Relaxed structures from a DFT study of Pd on Ru's site in Ru (P63/mmc)

They can include metastable forms and reference structures, such as a clean host or a free molecule. Learned potentials proposed many of the starting structures, and made any amorphous part.

A periodic cell (PdRu95), relaxed in PBEsol:
96
Lattice="10.764 0 0 -5.382 9.3219 0 0 0 12.7418" pbc="T T T"
Pd 0.004 1.555 1.057
Ru 2.707 1.55 1.057
Ru 5.386 1.555 1.057
Ru 8.064 1.55 1.057
Ru -1.344 3.899 1.057
Ru 1.351 3.899 1.057
Ru 4.041 3.886 1.057
Ru 6.73 3.886 1.057
Ru -2.688 6.216 1.057
Ru 0.004 6.217 1.057
Ru 2.695 6.216 1.056
Ru 5.386 6.215 1.057
Ru -4.023 8.538 1.057
Ru -1.341 8.546 1.057
Ru 1.348 8.546 1.057
Ru 4.03 8.538 1.056
Ru 1.355 0.774 3.208
Ru 4.042 0.779 3.183
Ru 6.729 0.779 3.182
Ru 9.415 0.774 3.208
Ru 0.004 3.116 3.208
Ru 2.694 3.108 3.18
Ru 5.386 3.111 3.183
Ru 8.077 3.108 3.18
Ru -1.344 5.44 3.182
Ru 1.351 5.44 3.183
Ru 4.042 5.438 3.182
Ru 6.729 5.438 3.183
Ru -2.688 7.767 3.183
Ru 0.003 7.77 3.181
Ru 2.695 7.767 3.182
Ru 5.386 7.77 3.18
Ru 0.004 1.555 5.312
Ru 2.695 1.551 5.304
Ru 5.386 1.555 5.303
Ru 8.076 1.552 5.304
Ru -1.339 3.888 5.304
Ru 1.346 3.888 5.303
Ru 4.039 3.885 5.304
Ru 6.732 3.885 5.304
Ru -2.687 6.216 5.303
Ru 0.004 6.216 5.303
Ru 2.694 6.216 5.303
Ru 5.386 6.217 5.304
Ru -4.03 8.547 5.303
Ru -1.342 8.546 5.302
Ru 1.349 8.546 5.303
Ru 4.037 8.547 5.303
Ru 1.351 0.777 7.427
Ru 4.039 0.779 7.428
Ru 6.732 0.779 7.427
Ru 9.42 0.777 7.428
Ru 0.004 3.111 7.428
Ru 2.695 3.109 7.428
Ru 5.386 3.109 7.428
Ru 8.076 3.109 7.428
Ru -1.343 5.438 7.427
Ru 1.35 5.438 7.428
Ru 4.04 5.439 7.427
Ru 6.731 5.439 7.428
Ru -2.689 7.77 7.428
Ru 0.004 7.769 7.427
Ru 2.696 7.77 7.428
Ru 5.386 7.769 7.427
Ru 0.004 1.555 9.543
Ru 2.695 1.551 9.552
Ru 5.386 1.555 9.552
Ru 8.076 1.551 9.552
Ru -1.339 3.888 9.552
Ru 1.346 3.888 9.552
Ru 4.039 3.885 9.552
Ru 6.732 3.885 9.552
Ru -2.687 6.216 9.552
Ru 0.004 6.216 9.553
Ru 2.694 6.216 9.552
Ru 5.386 6.217 9.552
Ru -4.03 8.547 9.552
Ru -1.342 8.546 9.553
Ru 1.349 8.546 9.553
Ru 4.037 8.547 9.552
Ru 1.356 0.774 11.647
Ru 9.416 0.774 11.648
Ru 0.003 3.116 11.648
Ru 4.042 0.779 11.673
Ru 6.729 0.779 11.673
Ru 2.694 3.108 11.675
Ru 5.386 3.111 11.673
Ru 8.077 3.108 11.675
Ru -1.344 5.44 11.673
Ru 1.351 5.44 11.673
Ru 4.042 5.438 11.673
Ru 6.729 5.438 11.673
Ru -2.688 7.767 11.673
Ru 0.004 7.769 11.674
Ru 2.695 7.767 11.673
Ru 5.386 7.77 11.675
